Relaxed point defects in GaInTeSe (P-6m2)

Each is one defect in a periodic cell, named by the atoms that it adds and removes. Nearby atoms may have rearranged, and its site needn't be the most stable one. Unless it was free, the lattice is the bulk crystal's, which may come from another functional.

One Se vacancy (Ga18In18Se17Te18), relaxed in r2SCAN+rVV10:
71
Lattice="-12.1392 0 0 6.0696 -10.5129 0 0 0 16.867" pbc="T T T"
Ga -4.047 -7.009 1.201
Ga 0 -7.009 1.208
Ga 4.047 -7.009 1.201
Ga -6.07 -3.504 1.186
Ga -2.023 -3.503 1.201
Ga 2.023 -3.503 1.201
Ga -8.094 0 1.201
Ga -4.045 0 1.201
Ga 0 0 1.171
Te -4.058 -9.352 2.465
Te 4.058 -9.352 2.465
Te 0 -9.349 2.472
Te -6.07 -5.837 2.459
Te -2.027 -5.838 2.472
Te 2.027 -5.838 2.472
Te -8.09 -2.338 2.459
Te -4.049 -2.338 2.459
Te 0 -2.322 2.465
Se 0 -7.009 5.703
Se -6.07 -3.504 5.704
Se -8.03 -7.083 5.778
Se -4.109 -7.083 5.778
Se -10.149 -3.413 5.778
Se -1.99 -3.413 5.778
Se -8.189 -0.017 5.778
Se -3.951 -0.017 5.778
In -6.07 -8.522 6.964
In -2.018 -8.174 6.976
In 2.018 -8.174 6.976
In -8.089 -4.67 6.964
In -4.05 -4.67 6.964
In 0 -4.678 6.976
In -6.07 -1.173 6.964
In -10.415 -0.996 6.964
In -1.724 -0.996 6.964
In -6.07 -8.248 9.783
In -2.003 -8.165 9.762
In 2.003 -8.165 9.762
In -8.089 -4.67 9.753
In -4.05 -4.67 9.753
In 0 -4.695 9.762
In -6.07 -1.172 9.753
In -10.177 -1.133 9.783
In -1.962 -1.133 9.783
Se -8.088 -7.013 10.994
Se -4.052 -7.013 10.994
Se -10.117 -3.498 10.994
Se -6.07 -3.504 11.015
Se -2.022 -3.498 10.994
Se -8.099 -0.002 10.994
Se -4.04 -0.002 10.994
Se 0 -7.009 11.056
Se 0 0 11.165
Te -4.04 -9.341 14.364
Te 0 -9.346 14.375
Te 4.04 -9.341 14.364
Te -6.07 -5.844 14.369
Te -2.024 -5.84 14.375
Te 2.024 -5.84 14.375
Te -8.096 -2.334 14.369
Te -4.043 -2.334 14.369
Te 0 -2.344 14.364
Ga -2.025 -10.512 15.641
Ga 2.025 -10.512 15.641
Ga -4.046 -7.011 15.641
Ga 0 -7.009 15.643
Ga 4.046 -7.011 15.641
Ga -6.07 -3.504 15.628
Ga -2.021 -3.503 15.641
Ga 2.021 -3.503 15.641
Ga 0 0 15.615
